Trigonal Sc2GeI2 from first principles

This crystal was derived from Sc2GeAt2 (R-3m; itself a constructed crystal) by replacing At by I.

Structure relaxed by r2SCAN+D3(BJ) in the program VASP. Also run on that structure: the hybrid HSE06+D3(BJ) (VASP) and TM (VASP). Relaxed separately: rev-vdW-DF2 (VASP).

Computing times, on virtual CPUs of a shared Intel Xeon server
Method | k-points | One run
r2SCAN+D3(BJ) (VASP) | 10×10×10 | 3.2 min on 4 CPUs
rev-vdW-DF2 (VASP) | 10×10×10 | 2.5 min on 4 CPUs
TM (VASP) | 10×10×10 | 7.7 min on 2 CPUs
HSE06+D3(BJ) (VASP) | 6×6×6 | 29 min on 16 CPUs
One run is the wall time to compute the 5-atom cell from scratch, at fixed geometry with those k-points, plus any analysis of its bands, orbitals and charges, which differs between methods.

Spin-orbit coupling is left out of the properties listed below, though the crystal holds I. The formation energy's elemental references include the I2 molecule. TM is Tao and Mo's meta-GGA, which comes from an expansion of the density matrix. TM typically makes a semiconductor's gap 1.0 eV too narrow.

Trigonal, R-3m (No. 166, hexagonal axes), with a = 3.995 Å, c = 30.609 Å
Sc 6c (0, 0, 0.3808)
Ge 3a (0, 0, 0)
I 6c (0, 0, 0.2239)

Sc has 3 Ge at 2.73 and 3 I at 2.99 Å.

Band gap (eV): r2SCAN+D3(BJ) gives 0.18, HSE06+D3(BJ) gives 0.42, rev-vdW-DF2 gives 0.00, TM gives 0.00
Formation energy (eV/atom): r2SCAN+D3(BJ) gives −1.416, rev-vdW-DF2 gives −1.310
Volume per atom (Å³): r2SCAN+D3(BJ) gives 28.21, rev-vdW-DF2 gives 27.90